Relaxed surfaces of Fe6Ga2B (P-62m)

Miller indices refer to the conventional cell with roughly a = 6.4 Å, c = 2.9 Å. A slab's termination, or an adsorbate's site, needn't be the most stable one. Unless it was free, the lattice is the bulk crystal's, which may come from another functional.

A (10-10) slab (2 B, 12 Fe and 4 Ga atoms, net moment 30.8 μB), relaxed in r2SCAN:
18
Lattice="2.9121 0 0 0 6.4316 0 0 0 23.7213" pbc="T T F"
Ga 0 6.389 7.041
Fe 1.456 2.046 7.169
Fe 0 3.979 7.754
Fe 1.456 5.551 9.044
Fe 0 1.67 9.065
B 1.456 3.227 9.118
Fe 0 4 10.43
Ga 0 0.01 10.904
Fe 1.456 2.071 11.097
Fe 1.456 5.287 12.625
Ga 0 3.225 12.817
Fe 0 0.784 13.292
B 1.456 0.011 14.603
Fe 1.456 2.335 14.677
Fe 0 4.886 14.657
Fe 0 0.763 15.967
Fe 1.456 5.262 16.552
Ga 0 3.173 16.68

A (10-10) slab with F added as an adsorbate (6 B, 1 F, 36 Fe and 12 Ga atoms, net moment 92.9 μB), relaxed in r2SCAN with the first 27 atoms held:
55
Lattice="2.9121 6.4316 0 -5.8242 6.4316 0 0 0 23.7213" pbc="T T F"
Ga -2.912 6.389 5.791
Ga 0 6.389 5.791
Ga -2.912 12.82 5.791
Fe -1.456 2.046 5.919
Fe -4.368 8.478 5.919
Fe -1.456 8.478 5.919
Fe -2.912 3.979 6.504
Fe 0 3.979 6.504
Fe -2.912 10.41 6.504
Fe 0 1.67 7.815
Fe -4.368 5.551 7.794
Fe -1.456 5.551 7.794
Fe 1.456 5.551 7.794
Fe -2.912 8.102 7.815
Fe 0 8.102 7.815
B -1.456 3.227 7.868
B 1.456 3.227 7.868
B -1.456 9.658 7.868
Fe -2.912 4 9.18
Fe 0 4 9.18
Fe -2.912 10.431 9.18
Ga 0 0.01 9.654
Ga -2.912 6.441 9.654
Ga 0 6.441 9.654
Fe -1.456 2.071 9.847
Fe -4.368 8.503 9.847
Fe -1.456 8.503 9.847
Fe -4.371 5.289 11.378
Fe -1.453 5.281 11.375
Fe 1.46 5.288 11.378
Ga -2.907 3.229 11.558
Ga -0.003 3.223 11.561
Ga -2.916 9.67 11.566
Fe -2.914 7.219 12.022
Fe 0.015 7.219 12.026
Fe 0 0.778 12.061
B -1.451 6.416 13.31
Fe -1.453 2.359 13.445
Fe -2.924 4.878 13.406
Fe 0.02 4.89 13.401
B -4.353 6.444 13.36
B 1.445 6.459 13.372
Fe -4.379 8.76 13.407
Fe -1.447 8.755 13.383
Fe -2.908 11.333 13.43
Fe 0.006 0.84 14.721
Fe -2.866 7.172 14.674
Fe -0.044 7.2 14.697
Fe -1.462 5.255 15.288
Ga 0.025 3.222 15.434
Fe -4.333 5.285 15.381
Fe 1.439 5.305 15.379
Ga -2.91 9.564 15.355
Ga -0.015 9.597 15.436
F -2.903 12.654 16.515

A (10-10) slab with F added as an adsorbate (6 B, 1 F, 36 Fe and 12 Ga atoms, net moment 92.6 μB), relaxed in r2SCAN with the first 27 atoms held:
55
Lattice="2.9121 6.4316 0 -5.8242 6.4316 0 0 0 23.7213" pbc="T T F"
Ga -2.912 6.389 5.791
Ga 0 6.389 5.791
Ga -2.912 12.82 5.791
Fe -1.456 2.046 5.919
Fe -4.368 8.478 5.919
Fe -1.456 8.478 5.919
Fe -2.912 3.979 6.504
Fe 0 3.979 6.504
Fe -2.912 10.41 6.504
Fe 0 1.67 7.815
Fe -4.368 5.551 7.794
Fe -1.456 5.551 7.794
Fe 1.456 5.551 7.794
Fe -2.912 8.102 7.815
Fe 0 8.102 7.815
B -1.456 3.227 7.868
B 1.456 3.227 7.868
B -1.456 9.658 7.868
Fe -2.912 4 9.18
Fe 0 4 9.18
Fe -2.912 10.431 9.18
Ga 0 0.01 9.654
Ga -2.912 6.441 9.654
Ga 0 6.441 9.654
Fe -1.456 2.071 9.847
Fe -4.368 8.503 9.847
Fe -1.456 8.503 9.847
Fe -4.375 5.291 11.365
Fe -1.452 5.283 11.365
Fe 1.46 5.285 11.365
Ga 0.011 3.225 11.562
Ga -2.914 9.649 11.573
Ga -0.012 9.653 11.556
Fe -0.001 0.781 12.049
Fe -2.913 7.213 12.041
Fe 0.007 7.213 12.05
B 1.462 6.432 13.34
Fe -1.457 2.337 13.388
Fe -2.915 4.889 13.37
Fe 0.009 4.888 13.392
B -4.385 6.441 13.359
B -1.447 6.446 13.359
Fe -2.915 11.303 13.408
Fe -4.378 8.753 13.456
Fe -1.448 8.757 13.45
Fe -2.916 7.177 14.709
Fe 0.028 0.761 14.761
Fe -0.024 7.191 14.757
Fe -4.349 5.219 15.273
Fe -1.485 5.235 15.266
Fe 1.47 5.209 15.309
Ga -2.889 3.19 15.405
Ga -0.034 3.201 15.396
Ga -2.907 9.57 15.45
F 1.451 6.948 16.31

A (10-10) slab (6 B, 36 Fe and 12 Ga atoms, net moment 92.5 μB), relaxed in r2SCAN with the first 27 atoms held:
54
Lattice="2.9121 6.4316 0 -5.8242 6.4316 0 0 0 23.7213" pbc="T T F"
Ga -2.912 6.389 5.791
Ga 0 6.389 5.791
Ga -2.912 12.82 5.791
Fe -1.456 2.046 5.919
Fe -4.368 8.478 5.919
Fe -1.456 8.478 5.919
Fe -2.912 3.979 6.504
Fe 0 3.979 6.504
Fe -2.912 10.41 6.504
Fe 0 1.67 7.815
Fe -4.368 5.551 7.794
Fe -1.456 5.551 7.794
Fe 1.456 5.551 7.794
Fe -2.912 8.102 7.815
Fe 0 8.102 7.815
B -1.456 3.227 7.868
B 1.456 3.227 7.868
B -1.456 9.658 7.868
Fe -2.912 4 9.18
Fe 0 4 9.18
Fe -2.912 10.431 9.18
Ga 0 0.01 9.654
Ga -2.912 6.441 9.654
Ga 0 6.441 9.654
Fe -1.456 2.071 9.847
Fe -4.368 8.503 9.847
Fe -1.456 8.503 9.847
Fe -4.367 5.291 11.373
Fe -1.455 5.291 11.374
Fe 1.458 5.29 11.374
Ga -2.913 3.23 11.564
Ga 0 3.227 11.564
Ga -2.912 9.664 11.565
Fe 0.002 0.788 12.044
Fe -2.912 7.222 12.036
Fe 0.008 7.221 12.038
B -1.454 6.447 13.344
Fe -1.458 2.34 13.425
Fe -2.912 4.89 13.404
Fe 0.007 4.891 13.404
B -4.368 6.45 13.353
B 1.457 6.45 13.356
Fe -4.365 8.773 13.423
Fe -1.455 8.774 13.423
Fe -2.91 11.325 13.408
Fe 0.003 0.776 14.723
Fe -2.903 7.199 14.711
Fe -0.004 7.201 14.715
Fe -4.363 5.268 15.301
Fe -1.456 5.267 15.3
Fe 1.459 5.268 15.301
Ga 0.003 3.183 15.425
Ga -2.913 9.61 15.427
Ga -0.001 9.608 15.427

A (11-20) slab (4 B, 24 Fe and 8 Ga atoms, net moment 61.4 μB), relaxed in r2SCAN with the first 15 atoms held:
36
Lattice="2.9121 0 0 0 11.1398 0 0 0 26.1" pbc="T T F"
B 1.456 0 11.057
Ga 0 3.713 11.057
Ga 0 7.427 11.057
Fe 1.456 5.57 11.956
Fe 1.456 2.006 12.215
Fe 1.456 9.134 12.215
Fe 0 0 12.598
Fe 0 4.235 13.502
Fe 0 6.905 13.502
Ga 0 1.857 14.272
B 1.456 5.57 14.272
Ga 0 9.283 14.272
Fe 1.456 0 15.172
Fe 1.456 3.564 15.43
Fe 1.456 7.576 15.43
Fe 0 4.345 7.152
Fe 0 6.795 7.152
Ga 0 1.821 7.712
Ga 0 9.319 7.712
B 1.456 5.57 8.01
Fe 1.456 0 8.736
Fe 1.456 3.513 8.984
Fe 1.456 7.627 8.984
Fe 0 5.57 9.476
Fe 0 1.334 10.259
Fe 0 9.805 10.259
Fe 0 5.57 15.832
Fe 0 1.329 16.7
Fe 0 9.811 16.7
B 1.456 0 17.462
Ga 0 3.648 17.63
Ga 0 7.492 17.63
Fe 1.456 5.57 17.771
Fe 1.456 1.883 18.581
Fe 1.456 9.257 18.581
Fe 0 0 19.034

A (21-30) slab (5 B, 30 Fe and 10 Ga atoms, net moment 76.9 μB), relaxed in r2SCAN with the first 21 atoms held:
45
Lattice="2.9121 0 0 0 17.0163 0 0 0 26.3513" pbc="T T F"
Fe 0 5.836 10.945
Fe 1.456 16.481 10.86
Fe 1.456 12.932 11.28
B 1.456 7.293 11.449
Ga 0 3.646 12.151
Fe 1.456 9.481 12.208
Fe 0 14.535 12.545
Ga 0 0 12.853
Fe 1.456 5.542 12.966
Fe 0 7.584 12.963
Fe 0 11.913 13.05
Fe 1.456 1.993 13.386
B 1.456 13.37 13.555
Ga 0 9.724 14.256
Fe 1.456 15.558 14.313
Fe 0 3.596 14.651
Ga 0 6.077 14.958
Fe 1.456 11.619 15.071
Fe 0 13.661 15.069
Fe 0 0.974 15.155
Fe 1.456 8.07 15.491
Fe 1.456 0.834 7.216
Fe 0 2.362 8.387
Ga 0 4.892 8.463
Fe 0 16.828 8.852
Fe 1.456 6.814 9.265
B 1.456 1.247 9.438
Ga 0 14.539 9.928
Fe 1.456 3.47 10.105
Fe 0 8.459 10.428
Ga 0 10.944 10.618
Fe 0 1.524 10.891
B 1.456 2.446 15.641
Fe 1.456 4.621 16.447
Ga 0 15.647 16.549
Fe 0 9.714 16.716
Fe 1.456 0.679 17.056
Fe 0 2.71 17.177
Fe 0 7.034 17.244
Ga 0 12.39 17.185
B 1.456 8.524 17.718
Fe 1.456 10.658 18.394
Ga 0 4.775 18.621
Fe 1.456 6.813 19.169
Fe 0 8.827 19.231

A (11-21) slab (5 B, 30 Fe and 10 Ga atoms, net moment 76.9 μB), relaxed in r2SCAN with the first 15 atoms held:
45
Lattice="7.0601 0 0 -1.7283 6.8453 0 0 0 23.898" pbc="T T F"
Fe 2.857 0.404 10.05
Fe -0.308 2.869 10.05
Ga 5.332 0.803 10.352
Ga -0.527 5.366 10.352
Fe 1.7 2.183 11.387
B 3.003 3.855 11.432
Fe 5.008 4.257 11.993
Fe 2.901 5.898 11.993
Fe 5.259 6.752 12.036
Fe 4.058 1.946 12.209
Fe 0.893 4.411 12.209
Ga 2.402 0.063 12.511
Ga -0.527 2.345 12.511
Fe 2.901 3.725 13.546
B 4.204 5.397 13.59
B 0.553 0.71 7.264
Fe 4.65 5.97 7.453
Fe 2.557 1.246 7.716
Fe 0.583 2.784 7.716
Fe 2.879 3.696 7.831
Ga 5.376 3.731 7.816
Ga 2.302 6.126 7.816
Fe 5.596 1.32 7.977
Fe -0.09 5.749 7.977
B 1.839 2.361 9.33
Fe 0.52 0.668 9.352
Fe 3.878 2.744 9.817
Fe 1.711 4.432 9.817
Fe 4.072 5.228 9.797
Fe 5.858 0.576 14.187
Fe 1.131 1.452 14.2
Fe -0.876 5.821 14.187
Fe 5.268 3.506 14.349
Fe 2.109 5.966 14.349
Ga 3.633 1.608 14.652
Ga 0.669 3.916 14.652
Fe 4.044 5.192 15.726
B 0.026 0.034 15.93
Fe 2.478 3.181 16.126
Fe 2.068 0.511 16.268
Fe -0.011 2.13 16.268
Fe 5.033 0.602 16.454
Fe -0.648 5.027 16.454
Ga 4.823 3.088 16.97
Ga 1.814 5.432 16.97
